Relaxed structures: R-3m RbSmO2(0001) on Fd-3m Ge(111)

4 cells of RbSmO2(0001) on 3 of Ge(111), with [11-20] along [1-21]; the film is strained by −3.0% and −3.0% in the plane and +1.3% along its normal. The learned potential PET-MAD placed the film on the substrate, for up to three pairs of terminations. DFT then relaxed up to 6 Å on each side of the interface, with the rest of the substrate held and the rest of the film rigid, and the same atoms of each slab alone.

The interface (42 Ge, 3 H, 24 O, 12 Rb and 12 Sm atoms), relaxed in r2SCAN+rVV10:
93
Lattice="0 6.9296 0 -6.0012 -3.4648 0 0 0 57.6" pbc="T T F"
H -5.991 1.156 6.546
H -1.99 1.156 6.546
H -3.99 4.621 6.546
Ge -5.992 1.157 8.088
Ge -1.992 1.157 8.088
Ge -3.992 4.622 8.088
Ge -5.993 -1.153 8.867
Ge -3.993 2.312 8.867
Ge -1.992 5.776 8.867
Ge -5.994 -1.154 11.312
Ge -3.993 2.311 11.312
Ge -1.993 5.775 11.312
Ge -3.994 0.001 12.134
Ge -5.994 3.465 12.134
Ge -1.993 3.465 12.134
Ge -4.001 0 14.583
Ge 0 0 14.583
Ge -2 3.465 14.583
Ge -4.001 -2.31 15.4
Ge -2 1.155 15.4
Ge 0 4.62 15.4
Ge -4.001 -2.31 17.85
Ge -2 1.155 17.85
Ge 0 4.62 17.85
Ge -2 -1.155 18.666
Ge -4.001 2.31 18.666
Ge 0 2.31 18.666
Ge -2 -1.155 21.116
Ge -4.001 2.31 21.116
Ge 0 2.31 21.116
Ge -4.001 0 21.933
Ge 0 0 21.933
Ge -2 3.465 21.933
Ge -3.995 -0.005 24.384
Ge -2 3.467 24.383
Ge -0.005 6.925 24.384
Ge -2.001 1.147 25.226
Ge -3.994 4.621 25.223
Ge -0.008 4.622 25.217
Ge -5.877 1.079 27.693
Ge -1.989 1.27 27.703
Ge -4.107 4.539 27.7
Ge -1.996 5.76 27.938
Ge -3.991 2.297 28.79
Ge -0.003 2.306 28.785
Rb -5.021 0.554 31.896
Rb -5.035 4.021 31.897
O -3.959 -1.177 33.816
O -3.962 2.288 33.827
O -0.806 0.552 33.938
O -0.804 4.024 33.937
Sm -2.866 0.556 34.931
Sm -2.865 4.021 34.93
Sm -5.878 -1.176 35.119
Sm -5.878 2.289 35.125
O -1.92 2.289 36.239
O -1.922 5.754 36.242
O -4.832 0.555 36.313
O -4.831 4.024 36.312
Rb -3.873 -1.176 38.343
Rb -0.872 0.556 38.343
Rb -3.873 2.288 38.343
Rb -0.872 4.021 38.343
O -5.873 -1.176 40.43
O -2.872 0.557 40.43
O -5.873 2.289 40.43
O -2.872 4.021 40.43
Sm -4.872 0.556 41.638
Sm -1.872 2.289 41.638
Sm -4.872 4.021 41.638
Sm -1.872 5.753 41.638
O -3.873 -1.176 42.847
O -0.872 0.556 42.847
O -3.873 2.289 42.847
O -0.872 4.021 42.847
Rb -5.873 -1.176 44.933
Rb -2.872 0.556 44.933
Rb -5.873 2.288 44.933
Rb -2.872 4.021 44.933
O -4.907 0.554 46.983
O -1.837 2.286 47.033
O -4.907 4.018 46.983
O -1.837 5.751 47.033
Sm -3.861 -1.179 48.106
Sm -3.861 2.286 48.106
Sm -0.888 0.553 48.246
Sm -0.888 4.018 48.246
O -2.927 0.554 49.239
O -2.927 4.019 49.239
O -5.804 -1.178 49.345
O -5.804 2.287 49.345
Rb -4.744 0.555 51.18
Rb -4.744 4.02 51.18

The strained slab of R-3m RbSmO2(0001) alone (24 O, 12 Rb and 12 Sm atoms), relaxed in r2SCAN+rVV10:
48
Lattice="0 6.9296 0 -6.0012 -3.4648 0 0 0 33.6" pbc="T T F"
Rb -5.042 0.552 7.187
Rb -5.041 4.017 7.187
O -3.972 -1.18 8.932
O -3.972 2.285 8.932
O -0.805 0.553 9.072
O -0.805 4.017 9.073
Sm -2.862 0.552 10.102
Sm -2.862 4.017 10.103
Sm -5.883 -1.18 10.305
Sm -5.883 2.285 10.305
O -1.931 2.285 11.384
O -1.93 5.75 11.384
O -4.827 0.552 11.46
O -4.828 4.017 11.461
Rb -3.877 -1.179 13.506
Rb -0.876 0.554 13.506
Rb -3.877 2.286 13.506
Rb -0.876 4.019 13.506
O -5.877 -1.178 15.592
O -2.877 0.554 15.592
O -5.877 2.287 15.592
O -2.877 4.019 15.592
Sm -4.877 0.554 16.801
Sm -1.876 2.286 16.801
Sm -4.877 4.019 16.801
Sm -1.876 5.751 16.801
O -3.877 -1.178 18.01
O -0.876 0.554 18.01
O -3.877 2.287 18.01
O -0.876 4.019 18.01
Rb -5.877 -1.179 20.096
Rb -2.877 0.554 20.096
Rb -5.877 2.286 20.096
Rb -2.877 4.019 20.096
O -4.912 0.551 22.146
O -4.912 4.016 22.146
O -1.842 2.284 22.195
O -1.842 5.749 22.195
Sm -3.866 -1.181 23.268
Sm -3.866 2.284 23.268
Sm -0.893 0.551 23.409
Sm -0.893 4.016 23.409
O -2.932 0.552 24.402
O -2.932 4.016 24.402
O -5.809 -1.18 24.508
O -5.809 2.284 24.508
Rb -4.748 0.553 26.343
Rb -4.748 4.018 26.343
